Relaxed structures: I4/mmm XeF2(101) on R-3m CaCN2(01-12)

6 cells of XeF2(101) on 5 of CaCN2(01-12), with [1-1-1] along [4-3-11]; the film is strained by +0.0% and −1.8% in the plane and +0.8% along its normal. The learned potential PET-MAD placed the film on the substrate, for up to three pairs of terminations. DFT then relaxed up to 6 Å on each side of the interface, with the rest of the substrate held and the rest of the film rigid, and the same atoms of each slab alone.

The interface (35 C, 35 Ca, 72 F, 70 N and 36 Xe atoms), relaxed in r2SCAN+rVV10:
248
Lattice="-7.3338 5.3789 0 -3.6669 -10.7578 0 0 0 53.76" pbc="T T F"
N -5.499 -9.076 6.608
N -9.165 -3.698 6.608
N -5.499 -3.697 6.608
N -1.832 -3.697 6.608
N -5.499 1.681 6.608
Ca -7.33 -7.609 7.05
Ca -3.664 -7.609 7.05
C -9.165 -4.857 6.972
C -5.498 -4.857 6.972
C -1.831 -4.857 6.972
Ca -7.33 -2.231 7.05
Ca -3.664 -2.231 7.05
C -5.498 0.521 6.972
C -1.831 0.521 6.972
Ca -7.33 3.148 7.05
N -9.164 -6.034 7.362
N -5.497 -6.034 7.362
N -9.164 -0.655 7.362
N -5.497 -0.655 7.362
N -1.83 -0.655 7.362
N -7.334 -7.792 9.45
N -3.667 -7.792 9.45
N -7.334 -2.413 9.45
N -3.667 -2.413 9.45
N -7.334 2.966 9.45
C -3.667 -8.927 9.91
Ca -9.166 -6.234 9.869
Ca -5.499 -6.234 9.869
C -7.334 -3.548 9.91
C -3.667 -3.548 9.91
Ca -9.165 -0.855 9.869
Ca -5.499 -0.855 9.869
Ca -1.832 -0.855 9.869
C -7.334 1.831 9.91
C -3.667 1.831 9.91
N -3.666 -10.062 10.372
N -7.333 -4.683 10.372
N -3.666 -4.683 10.372
N -7.333 0.696 10.372
N -3.666 0.696 10.372
N -9.167 -6.558 12.33
N -5.5 -6.558 12.33
N -9.167 -1.179 12.33
N -5.5 -1.179 12.33
N -1.833 -1.179 12.33
Ca -3.667 -10.379 12.814
C -5.5 -7.689 12.814
Ca -7.334 -5 12.814
Ca -3.667 -5 12.814
C -9.167 -2.31 12.814
C -5.5 -2.31 12.814
C -1.834 -2.31 12.814
Ca -7.334 0.379 12.814
Ca -3.667 0.379 12.814
C -5.5 3.069 12.814
N -5.5 -8.82 13.298
N -9.167 -3.441 13.298
N -5.5 -3.441 13.298
N -1.834 -3.441 13.298
N -5.5 1.938 13.298
N -3.667 -10.687 15.249
N -7.334 -5.308 15.249
N -3.667 -5.308 15.249
N -7.334 0.071 15.249
N -3.667 0.071 15.249
Ca -5.5 -9.129 15.733
C -7.334 -6.439 15.733
C -3.667 -6.439 15.733
Ca -9.167 -3.75 15.733
Ca -5.5 -3.75 15.733
Ca -1.834 -3.75 15.733
C -7.334 -1.06 15.733
C -3.667 -1.06 15.733
Ca -5.5 1.629 15.733
C -7.334 4.319 15.733
N -7.334 -7.57 16.217
N -3.667 -7.57 16.217
N -7.334 -2.191 16.217
N -3.667 -2.191 16.217
N -7.334 3.188 16.217
N -9.167 -4.058 18.168
N -5.5 -4.058 18.168
N -1.833 -4.058 18.168
N -5.5 1.321 18.168
N -1.833 1.321 18.168
Ca -7.334 -7.879 18.653
Ca -3.667 -7.879 18.653
C -9.167 -5.189 18.653
C -5.5 -5.189 18.653
C -1.834 -5.189 18.653
Ca -7.334 -2.5 18.653
Ca -3.667 -2.5 18.653
C -5.5 0.19 18.653
C -1.833 0.19 18.653
Ca -7.334 2.879 18.653
N -9.167 -6.32 19.137
N -5.5 -6.32 19.137
N -9.167 -0.941 19.137
N -5.5 -0.941 19.137
N -1.833 -0.941 19.137
N -3.662 -8.196 21.084
N -7.318 -2.805 21.085
N -3.662 -2.818 21.085
N -7.335 2.57 21.093
N -3.663 2.562 21.08
C -3.666 -9.339 21.532
C -3.663 -3.959 21.54
C -7.321 -3.946 21.537
Ca -9.158 -1.256 21.545
C -7.323 1.425 21.537
Ca -9.158 -6.635 21.552
Ca -5.498 -6.646 21.58
Ca -5.478 -1.263 21.592
Ca -1.844 -1.265 21.588
C -3.662 1.433 21.561
N -3.669 -10.481 21.979
N -7.325 -5.085 21.991
N -3.663 -5.098 21.993
N -7.311 0.281 21.979
N -3.661 0.306 22.045
N -9.147 -1.519 23.971
N -5.466 3.899 23.994
N -5.509 -6.85 24.05
N -5.439 -1.463 24.083
N -1.879 -1.483 24.075
C -5.459 -8.031 24.416
Ca -10.989 -5.356 24.388
Ca -7.316 -5.287 24.423
Ca -3.643 -5.325 24.41
C -9.17 -2.687 24.365
C -5.457 -2.65 24.433
C -1.84 -2.675 24.402
Ca -7.317 0.033 24.399
C -5.515 2.732 24.389
Ca -3.654 0.152 24.483
N -1.797 -3.853 24.713
N -5.414 -9.195 24.77
N -9.187 -3.842 24.753
N -5.478 -3.82 24.771
N -5.554 1.581 24.787
F -3.403 -6.714 26.44
F -7.261 4.47 26.612
F -7.414 -0.358 26.746
F -7.5 -5.129 26.808
F -3.751 0.977 26.927
F -3.542 -3.083 26.983
Xe -8.278 -3.445 27.765
Xe -4.602 2.663 27.777
Xe -4.555 -5.872 27.905
Xe -8.21 1.151 27.91
Xe -4.592 -1.718 28.015
Xe -0.857 0.342 27.952
F -9.045 -6.508 28.762
F -9.004 -1.872 28.841
F -5.565 -0.268 29.023
F -1.628 -2.746 29.052
F -5.431 -9.112 29.173
F -5.619 -4.822 29.241
F -2.874 -5.063 30.511
F -10.187 -4.153 30.503
F -2.892 -0.619 30.542
F -6.522 2.092 30.541
F -6.648 -6.969 30.591
F -6.59 -2.442 30.558
Xe -3.664 -8.032 31.58
Xe -7.391 -5.4 31.608
Xe -3.675 -3.564 31.598
Xe -7.366 -0.898 31.591
Xe -3.689 0.906 31.597
Xe -7.334 3.604 31.593
F -4.478 -6.534 32.648
F -8.145 -3.845 32.648
F -4.478 -2.052 32.648
F -0.811 -0.259 32.648
F -8.145 0.637 32.648
F -4.478 2.431 32.648
F -5.584 -8.75 34.157
F -9.251 -6.061 34.157
F -5.584 -4.268 34.157
F -1.917 -2.474 34.157
F -9.251 -1.578 34.157
F -5.584 0.215 34.157
Xe -6.399 -7.214 35.189
Xe -2.732 -5.421 35.189
Xe -10.066 -4.524 35.189
Xe -6.399 -2.731 35.189
Xe -2.732 -0.938 35.189
Xe -6.399 1.751 35.189
F -3.542 -8.364 36.224
F -7.209 -5.674 36.224
F -3.542 -3.881 36.224
F -7.209 -1.192 36.224
F -3.542 0.601 36.224
F -7.209 3.291 36.224
F -4.648 -6.097 37.733
F -8.315 -3.407 37.733
F -4.648 -1.614 37.733
F -0.982 0.178 37.733
F -8.315 1.075 37.733
F -4.648 2.868 37.733
Xe -5.464 -9.043 38.765
Xe -9.131 -6.354 38.765
Xe -5.464 -4.561 38.765
Xe -1.797 -2.768 38.765
Xe -9.131 -1.871 38.765
Xe -5.464 -0.078 38.765
F -6.274 -7.504 39.8
F -2.607 -5.711 39.8
F -9.941 -4.814 39.8
F -6.274 -3.021 39.8
F -2.607 -1.228 39.8
F -6.274 1.461 39.8
F -3.713 -7.926 41.309
F -7.38 -5.237 41.309
F -3.713 -3.444 41.309
F -7.38 -0.755 41.309
F -3.713 1.038 41.309
F -7.38 3.728 41.309
Xe -4.507 -6.404 42.379
Xe -8.174 -3.714 42.379
Xe -4.507 -1.921 42.379
Xe -0.84 -0.128 42.379
Xe -8.174 0.768 42.379
Xe -4.507 2.561 42.379
F -5.299 -9.361 43.461
F -8.966 -6.672 43.461
F -5.299 -4.879 43.461
F -1.633 -3.086 43.461
F -8.966 -2.189 43.461
F -5.299 -0.396 43.461
F -6.407 -7.19 44.972
F -2.74 -5.397 44.972
F -10.074 -4.501 44.972
F -6.407 -2.708 44.972
F -2.74 -0.915 44.972
F -6.407 1.775 44.972
Xe -3.549 -8.341 46.022
Xe -7.216 -5.651 46.022
Xe -3.549 -3.858 46.022
Xe -7.216 -1.169 46.022
Xe -3.549 0.624 46.022
Xe -7.216 3.313 46.022
F -4.343 -6.818 47.09
F -8.01 -4.128 47.09
F -4.343 -2.335 47.09
F -0.677 -0.542 47.09
F -8.01 0.354 47.09
F -4.343 2.147 47.09

The strained slab of I4/mmm XeF2(101) alone (72 F and 36 Xe atoms), relaxed in r2SCAN+rVV10:
108
Lattice="-7.3338 5.3789 0 -3.6669 -10.7578 0 0 0 33.6" pbc="T T F"
F -3.831 -7.705 6.731
F -7.51 -5.002 6.728
F -3.828 -3.22 6.737
F -7.509 -0.516 6.728
F -3.83 1.267 6.723
F -7.499 3.945 6.736
Xe -4.622 -6.18 7.763
Xe -8.3 -3.477 7.76
Xe -4.617 -1.696 7.77
Xe -0.954 0.09 7.769
Xe -8.297 1.011 7.76
Xe -4.62 2.792 7.755
F -5.412 -9.132 8.808
F -9.077 -6.43 8.795
F -5.412 -4.645 8.803
F -1.755 -2.834 8.8
F -9.091 -1.939 8.798
F -5.41 -0.162 8.81
F -6.544 -6.913 10.352
F -2.876 -5.119 10.353
F -10.207 -4.221 10.354
F -6.54 -2.428 10.351
F -2.877 -0.638 10.356
F -6.544 2.051 10.352
Xe -3.652 -8.079 11.417
Xe -7.326 -5.392 11.414
Xe -3.657 -3.596 11.412
Xe -7.322 -0.908 11.414
Xe -3.661 0.881 11.417
Xe -7.323 3.576 11.412
F -4.438 -6.563 12.481
F -8.105 -3.874 12.481
F -4.438 -2.081 12.481
F -0.771 -0.288 12.481
F -8.105 0.609 12.481
F -4.438 2.402 12.481
F -5.544 -8.779 13.99
F -9.211 -6.089 13.99
F -5.544 -4.296 13.99
F -1.877 -2.503 13.99
F -9.211 -1.607 13.99
F -5.544 0.186 13.99
Xe -6.359 -7.243 15.022
Xe -2.692 -5.45 15.022
Xe -10.026 -4.553 15.022
Xe -6.359 -2.76 15.022
Xe -2.692 -0.967 15.022
Xe -6.359 1.722 15.022
F -3.502 -8.393 16.057
F -7.169 -5.703 16.057
F -3.502 -3.91 16.057
F -7.169 -1.221 16.057
F -3.502 0.572 16.057
F -7.169 3.262 16.057
F -4.608 -6.126 17.566
F -8.275 -3.436 17.566
F -4.608 -1.643 17.566
F -0.942 0.15 17.566
F -8.275 1.046 17.566
F -4.608 2.839 17.566
Xe -5.424 -9.072 18.599
Xe -9.091 -6.383 18.599
Xe -5.424 -4.59 18.599
Xe -1.757 -2.797 18.599
Xe -9.091 -1.9 18.599
Xe -5.424 -0.107 18.599
F -6.234 -7.533 19.634
F -2.567 -5.74 19.634
F -9.901 -4.843 19.634
F -6.234 -3.05 19.634
F -2.567 -1.257 19.634
F -6.234 1.432 19.634
F -3.673 -7.955 21.143
F -7.34 -5.266 21.143
F -3.673 -3.473 21.143
F -7.34 -0.783 21.143
F -3.673 1.01 21.143
F -7.34 3.699 21.143
Xe -4.467 -6.433 22.213
Xe -8.134 -3.743 22.213
Xe -4.467 -1.95 22.213
Xe -0.8 -0.157 22.213
Xe -8.134 0.739 22.213
Xe -4.467 2.532 22.213
F -5.259 -9.39 23.295
F -8.926 -6.701 23.295
F -5.259 -4.908 23.295
F -1.593 -3.115 23.295
F -8.926 -2.218 23.295
F -5.259 -0.425 23.295
F -6.367 -7.219 24.805
F -2.7 -5.426 24.805
F -10.034 -4.53 24.805
F -6.367 -2.737 24.805
F -2.7 -0.944 24.805
F -6.367 1.746 24.805
Xe -3.509 -8.37 25.856
Xe -7.176 -5.68 25.856
Xe -3.509 -3.887 25.856
Xe -7.176 -1.198 25.856
Xe -3.509 0.595 25.856
Xe -7.176 3.285 25.856
F -4.303 -6.847 26.924
F -7.97 -4.157 26.924
F -4.303 -2.364 26.924
F -0.637 -0.571 26.924
F -7.97 0.325 26.924
F -4.303 2.118 26.924
